Relaxed structures from a DFT study of CH3Br adsorbed on Si-terminated C49-TiSi2(021) (axes a < c < b)

They can include metastable forms and reference structures, such as a clean host or a free molecule. Learned potentials proposed many of the starting structures, and made any amorphous part.

A slab (BrCH3Si60Ti30), relaxed in rev-vdW-DF2 with the first 50 atoms held:
95
Lattice="11.7086 0 0 -1.6479 11.592 0 0 0 25" pbc="T T F"
Si 1.822 2.099 6
Si 10.859 4.418 6
Si 8.188 6.736 6
Si 5.517 9.055 6
Si 2.845 11.373 6
Si 8.806 2.053 6.371
Si 6.135 4.371 6.371
Si 3.464 6.689 6.371
Si 0.793 9.008 6.371
Si 9.83 11.326 6.371
Ti 7.108 0.096 7.026
Ti 4.437 2.414 7.026
Ti 1.766 4.732 7.026
Ti -0.906 7.051 7.026
Ti 8.132 9.369 7.026
Ti 11.299 2.226 7.299
Ti 8.627 4.544 7.299
Ti 5.956 6.863 7.299
Ti 3.285 9.181 7.299
Ti 0.614 11.499 7.299
Si 9.6 0.269 7.954
Si 6.929 2.587 7.954
Si 4.258 4.906 7.954
Si 1.586 7.224 7.954
Si -1.085 9.543 7.954
Si 4.876 0.222 8.325
Si 2.205 2.541 8.325
Si -0.466 4.859 8.325
Si 8.571 7.177 8.325
Si 5.9 9.496 8.325
Si 0.732 0.844 9.162
Si 9.77 3.162 9.162
Si 7.098 5.481 9.162
Si 4.427 7.799 9.162
Si 1.756 10.117 9.162
Si 7.717 0.797 9.533
Si 5.045 3.115 9.533
Si 2.374 5.434 9.533
Si -0.297 7.752 9.533
Si 8.74 10.07 9.533
Ti 3.347 1.158 10.188
Ti 0.676 3.477 10.188
Ti 9.713 5.795 10.188
Ti 7.042 8.114 10.188
Ti 4.371 10.432 10.188
Ti 10.209 0.97 10.46
Ti 7.538 3.289 10.46
Ti 4.866 5.607 10.46
Ti 2.195 7.926 10.46
Ti -0.476 10.244 10.46
Si 5.845 1.338 11.135
Si 3.171 3.655 11.134
Si 0.501 5.972 11.134
Si 9.539 8.293 11.135
Si 6.87 10.614 11.165
Si 1.137 1.316 11.509
Si 10.18 3.63 11.509
Si 7.514 5.961 11.505
Si 4.833 8.267 11.508
Si 2.172 10.597 11.505
Si 8.713 1.924 12.333
Si 6.043 4.265 12.32
Si 3.364 6.574 12.321
Si 0.7 8.902 12.32
Si 9.716 11.215 12.332
Si 3.926 1.828 12.81
Si 1.252 4.141 12.811
Si 10.294 6.463 12.81
Si 7.632 8.777 12.829
Si 4.944 11.11 12.83
Ti 11.249 2.169 13.343
Ti 8.578 4.503 13.314
Ti 5.909 6.792 13.321
Ti 3.221 9.125 13.322
Ti 0.579 11.445 13.315
Ti 6.461 2.06 13.616
Ti 3.79 4.365 13.611
Ti 1.116 6.685 13.611
Ti 10.167 9.005 13.616
Ti 7.475 11.311 13.751
Si 5.716 9.284 14.268
Si 4.784 0.142 14.375
Si 2.123 2.445 14.366
Si -0.55 4.764 14.366
Si 8.504 7.075 14.375
Si 8.896 2.215 14.63
Si 6.218 4.47 14.636
Si 3.538 6.775 14.636
Si 0.879 9.104 14.636
Si 9.978 11.439 14.629
Br 7.031 10.788 16.465
H 10.773 0.236 17.51
H 9.39 1.414 17.521
C 9.711 0.388 17.726
H 9.434 0.055 18.729

A slab (BrCH3Si60Ti30), relaxed in rev-vdW-DF2 with the first 50 atoms held:
95
Lattice="11.7086 0 0 -1.6479 11.592 0 0 0 25" pbc="T T F"
Si 1.822 2.099 6
Si 10.859 4.418 6
Si 8.188 6.736 6
Si 5.517 9.055 6
Si 2.845 11.373 6
Si 8.806 2.053 6.371
Si 6.135 4.371 6.371
Si 3.464 6.689 6.371
Si 0.793 9.008 6.371
Si 9.83 11.326 6.371
Ti 7.108 0.096 7.026
Ti 4.437 2.414 7.026
Ti 1.766 4.732 7.026
Ti -0.906 7.051 7.026
Ti 8.132 9.369 7.026
Ti 11.299 2.226 7.299
Ti 8.627 4.544 7.299
Ti 5.956 6.863 7.299
Ti 3.285 9.181 7.299
Ti 0.614 11.499 7.299
Si 9.6 0.269 7.954
Si 6.929 2.587 7.954
Si 4.258 4.906 7.954
Si 1.586 7.224 7.954
Si -1.085 9.543 7.954
Si 4.876 0.222 8.325
Si 2.205 2.541 8.325
Si -0.466 4.859 8.325
Si 8.571 7.177 8.325
Si 5.9 9.496 8.325
Si 0.732 0.844 9.162
Si 9.77 3.162 9.162
Si 7.098 5.481 9.162
Si 4.427 7.799 9.162
Si 1.756 10.117 9.162
Si 7.717 0.797 9.533
Si 5.045 3.115 9.533
Si 2.374 5.434 9.533
Si -0.297 7.752 9.533
Si 8.74 10.07 9.533
Ti 3.347 1.158 10.188
Ti 0.676 3.477 10.188
Ti 9.713 5.795 10.188
Ti 7.042 8.114 10.188
Ti 4.371 10.432 10.188
Ti 10.209 0.97 10.46
Ti 7.538 3.289 10.46
Ti 4.866 5.607 10.46
Ti 2.195 7.926 10.46
Ti -0.476 10.244 10.46
Si 5.842 1.337 11.133
Si 3.172 3.654 11.134
Si 0.503 5.975 11.135
Si 6.868 10.612 11.133
Si 9.54 8.293 11.162
Si 1.143 1.312 11.511
Si 10.186 3.641 11.507
Si 7.51 5.954 11.513
Si 4.844 8.277 11.504
Si 2.16 10.59 11.511
Si 8.715 1.947 12.322
Si 6.038 4.258 12.321
Si 3.373 6.583 12.322
Si 0.678 8.895 12.332
Si 9.736 11.199 12.33
Si 3.924 1.822 12.811
Si 1.257 4.145 12.81
Si 10.308 6.457 12.829
Si 7.614 8.797 12.822
Si 4.95 11.103 12.809
Ti 11.25 2.181 13.32
Ti 8.582 4.477 13.327
Ti 5.895 6.808 13.324
Ti 3.254 9.127 13.316
Ti 0.561 11.443 13.346
Ti 6.462 2.046 13.61
Ti 3.788 4.365 13.61
Ti 1.131 6.688 13.617
Ti 7.488 11.332 13.614
Ti 10.149 8.991 13.72
Si 8.4 6.992 14.255
Si 4.796 0.128 14.367
Si 2.122 2.448 14.365
Si -0.532 4.756 14.374
Si 5.808 9.413 14.367
Si 8.889 2.15 14.639
Si 6.207 4.455 14.637
Si 3.551 6.784 14.639
Si 0.951 9.133 14.631
Si 9.92 11.47 14.632
Br 10.228 8.595 16.63
H 7.765 8.178 17
H 8.158 9.937 17.161
C 8.445 8.918 17.434
H 8.57 8.79 18.512

A slab (BrCH3Si60Ti30), relaxed in rev-vdW-DF2 with the first 50 atoms held:
95
Lattice="11.7086 0 0 -1.6479 11.592 0 0 0 25" pbc="T T F"
Si 1.822 2.099 6
Si 10.859 4.418 6
Si 8.188 6.736 6
Si 5.517 9.055 6
Si 2.845 11.373 6
Si 8.806 2.053 6.371
Si 6.135 4.371 6.371
Si 3.464 6.689 6.371
Si 0.793 9.008 6.371
Si 9.83 11.326 6.371
Ti 7.108 0.096 7.026
Ti 4.437 2.414 7.026
Ti 1.766 4.732 7.026
Ti -0.906 7.051 7.026
Ti 8.132 9.369 7.026
Ti 11.299 2.226 7.299
Ti 8.627 4.544 7.299
Ti 5.956 6.863 7.299
Ti 3.285 9.181 7.299
Ti 0.614 11.499 7.299
Si 9.6 0.269 7.954
Si 6.929 2.587 7.954
Si 4.258 4.906 7.954
Si 1.586 7.224 7.954
Si -1.085 9.543 7.954
Si 4.876 0.222 8.325
Si 2.205 2.541 8.325
Si -0.466 4.859 8.325
Si 8.571 7.177 8.325
Si 5.9 9.496 8.325
Si 0.732 0.844 9.162
Si 9.77 3.162 9.162
Si 7.098 5.481 9.162
Si 4.427 7.799 9.162
Si 1.756 10.117 9.162
Si 7.717 0.797 9.533
Si 5.045 3.115 9.533
Si 2.374 5.434 9.533
Si -0.297 7.752 9.533
Si 8.74 10.07 9.533
Ti 3.347 1.158 10.188
Ti 0.676 3.477 10.188
Ti 9.713 5.795 10.188
Ti 7.042 8.114 10.188
Ti 4.371 10.432 10.188
Ti 10.209 0.97 10.46
Ti 7.538 3.289 10.46
Ti 4.866 5.607 10.46
Ti 2.195 7.926 10.46
Ti -0.476 10.244 10.46
Si 5.845 1.339 11.133
Si 3.171 3.655 11.133
Si 0.501 5.972 11.134
Si 9.54 8.293 11.135
Si 6.869 10.611 11.162
Si 1.137 1.316 11.511
Si 10.181 3.631 11.511
Si 7.514 5.96 11.507
Si 4.838 8.272 11.513
Si 2.172 10.596 11.504
Si 8.712 1.926 12.33
Si 6.044 4.265 12.322
Si 3.366 6.577 12.321
Si 0.702 8.902 12.322
Si 9.716 11.213 12.332
Si 3.926 1.83 12.809
Si 1.253 4.141 12.81
Si 10.295 6.463 12.809
Si 7.637 8.775 12.829
Si 4.942 11.116 12.822
Ti 11.246 2.17 13.346
Ti 8.579 4.499 13.32
Ti 5.91 6.795 13.327
Ti 3.224 9.127 13.324
Ti 0.582 11.445 13.316
Ti 6.465 2.058 13.614
Ti 3.79 4.365 13.61
Ti 1.116 6.684 13.61
Ti 10.168 9.006 13.617
Ti 7.477 11.309 13.72
Si 5.728 9.31 14.253
Si 4.785 0.139 14.367
Si 2.125 2.446 14.367
Si -0.549 4.766 14.365
Si 8.505 7.074 14.374
Si 8.896 2.196 14.632
Si 6.218 4.468 14.639
Si 3.536 6.773 14.637
Si 0.88 9.102 14.639
Si 9.989 11.451 14.631
Br 7.558 10.907 16.626
H 5.09 10.503 16.98
H 7.143 0.665 17.169
C 5.774 11.231 17.428
H 5.894 11.086 18.504

A slab (BrCH3Si60Ti30), relaxed in rev-vdW-DF2 with the first 50 atoms held:
95
Lattice="11.7086 0 0 -1.6479 11.592 0 0 0 25" pbc="T T F"
Si 1.822 2.099 6
Si 10.859 4.418 6
Si 8.188 6.736 6
Si 5.517 9.055 6
Si 2.845 11.373 6
Si 8.806 2.053 6.371
Si 6.135 4.371 6.371
Si 3.464 6.689 6.371
Si 0.793 9.008 6.371
Si 9.83 11.326 6.371
Ti 7.108 0.096 7.026
Ti 4.437 2.414 7.026
Ti 1.766 4.732 7.026
Ti -0.906 7.051 7.026
Ti 8.132 9.369 7.026
Ti 11.299 2.226 7.299
Ti 8.627 4.544 7.299
Ti 5.956 6.863 7.299
Ti 3.285 9.181 7.299
Ti 0.614 11.499 7.299
Si 9.6 0.269 7.954
Si 6.929 2.587 7.954
Si 4.258 4.906 7.954
Si 1.586 7.224 7.954
Si -1.085 9.543 7.954
Si 4.876 0.222 8.325
Si 2.205 2.541 8.325
Si -0.466 4.859 8.325
Si 8.571 7.177 8.325
Si 5.9 9.496 8.325
Si 0.732 0.844 9.162
Si 9.77 3.162 9.162
Si 7.098 5.481 9.162
Si 4.427 7.799 9.162
Si 1.756 10.117 9.162
Si 7.717 0.797 9.533
Si 5.045 3.115 9.533
Si 2.374 5.434 9.533
Si -0.297 7.752 9.533
Si 8.74 10.07 9.533
Ti 3.347 1.158 10.188
Ti 0.676 3.477 10.188
Ti 9.713 5.795 10.188
Ti 7.042 8.114 10.188
Ti 4.371 10.432 10.188
Ti 10.209 0.97 10.46
Ti 7.538 3.289 10.46
Ti 4.866 5.607 10.46
Ti 2.195 7.926 10.46
Ti -0.476 10.244 10.46
Si 5.842 1.338 11.135
Si 3.174 3.654 11.135
Si 0.499 5.977 11.133
Si 9.539 8.293 11.137
Si 6.871 10.608 11.132
Si 1.15 1.321 11.517
Si 10.187 3.642 11.516
Si 7.514 5.96 11.516
Si 4.843 8.279 11.516
Si 2.17 10.598 11.518
Si 8.716 1.948 12.327
Si 6.043 4.265 12.326
Si 3.373 6.585 12.328
Si 0.7 8.902 12.323
Si 9.738 11.22 12.323
Si 3.923 1.821 12.829
Si 1.253 4.15 12.799
Si 10.29 6.461 12.815
Si 7.619 8.779 12.815
Si 4.957 11.098 12.796
Ti 11.254 2.17 13.34
Ti 8.579 4.488 13.338
Ti 5.907 6.808 13.338
Ti 3.235 9.129 13.34
Ti 0.564 11.443 13.348
Ti 6.462 2.046 13.612
Ti 3.788 4.367 13.612
Ti 1.118 6.684 13.612
Ti 10.156 9.004 13.617
Ti 7.483 11.322 13.612
Si 4.823 0.106 14.357
Si 2.099 2.468 14.357
Si -0.546 4.761 14.364
Si 8.487 7.081 14.367
Si 5.813 9.404 14.364
Si 8.887 2.145 14.644
Si 6.215 4.463 14.642
Si 3.544 6.782 14.644
Si 0.874 9.092 14.64
Si 9.901 11.418 14.64
H 3.751 2.156 17.007
Br 2.427 0.054 17.378
C 3.746 1.438 17.833
H 4.713 0.94 17.938
H 3.42 1.898 18.769

A slab (BrCH3Si60Ti30), relaxed in rev-vdW-DF2 with the first 50 atoms held:
95
Lattice="11.7086 0 0 -1.6479 11.592 0 0 0 25" pbc="T T F"
Si 1.822 2.099 6
Si 10.859 4.418 6
Si 8.188 6.736 6
Si 5.517 9.055 6
Si 2.845 11.373 6
Si 8.806 2.053 6.371
Si 6.135 4.371 6.371
Si 3.464 6.689 6.371
Si 0.793 9.008 6.371
Si 9.83 11.326 6.371
Ti 7.108 0.096 7.026
Ti 4.437 2.414 7.026
Ti 1.766 4.732 7.026
Ti -0.906 7.051 7.026
Ti 8.132 9.369 7.026
Ti 11.299 2.226 7.299
Ti 8.627 4.544 7.299
Ti 5.956 6.863 7.299
Ti 3.285 9.181 7.299
Ti 0.614 11.499 7.299
Si 9.6 0.269 7.954
Si 6.929 2.587 7.954
Si 4.258 4.906 7.954
Si 1.586 7.224 7.954
Si -1.085 9.543 7.954
Si 4.876 0.222 8.325
Si 2.205 2.541 8.325
Si -0.466 4.859 8.325
Si 8.571 7.177 8.325
Si 5.9 9.496 8.325
Si 0.732 0.844 9.162
Si 9.77 3.162 9.162
Si 7.098 5.481 9.162
Si 4.427 7.799 9.162
Si 1.756 10.117 9.162
Si 7.717 0.797 9.533
Si 5.045 3.115 9.533
Si 2.374 5.434 9.533
Si -0.297 7.752 9.533
Si 8.74 10.07 9.533
Ti 3.347 1.158 10.188
Ti 0.676 3.477 10.188
Ti 9.713 5.795 10.188
Ti 7.042 8.114 10.188
Ti 4.371 10.432 10.188
Ti 10.209 0.97 10.46
Ti 7.538 3.289 10.46
Ti 4.866 5.607 10.46
Ti 2.195 7.926 10.46
Ti -0.476 10.244 10.46
Si 5.844 1.337 11.136
Si 3.173 3.655 11.135
Si 0.5 5.974 11.135
Si 9.538 8.294 11.136
Si 6.869 10.611 11.137
Si 1.147 1.321 11.515
Si 10.185 3.641 11.516
Si 7.515 5.96 11.516
Si 4.843 8.279 11.515
Si 2.171 10.596 11.516
Si 8.714 1.947 12.328
Si 6.043 4.265 12.326
Si 3.373 6.584 12.327
Si 0.701 8.902 12.329
Si 9.736 11.217 12.314
Si 3.923 1.823 12.814
Si 1.251 4.143 12.81
Si 10.291 6.461 12.814
Si 7.62 8.78 12.815
Si 4.949 11.098 12.817
Ti 11.251 2.167 13.334
Ti 8.579 4.489 13.338
Ti 5.908 6.807 13.335
Ti 3.238 9.126 13.338
Ti 0.56 11.443 13.335
Ti 6.46 2.049 13.614
Ti 3.787 4.365 13.613
Ti 1.118 6.683 13.613
Ti 10.155 9.009 13.617
Ti 7.494 11.322 13.617
Si 4.791 0.125 14.365
Si 2.113 2.444 14.358
Si -0.55 4.762 14.367
Si 8.489 7.083 14.367
Si 5.819 9.402 14.368
Si 8.889 2.144 14.645
Si 6.213 4.465 14.642
Si 3.545 6.781 14.642
Si 0.875 9.098 14.644
Si 9.907 11.412 14.649
H 0.961 11.189 17.126
H 2.598 1.398 17.252
Br 0.308 0.448 17.673
C 2.271 0.46 17.708
H 2.57 0.385 18.757
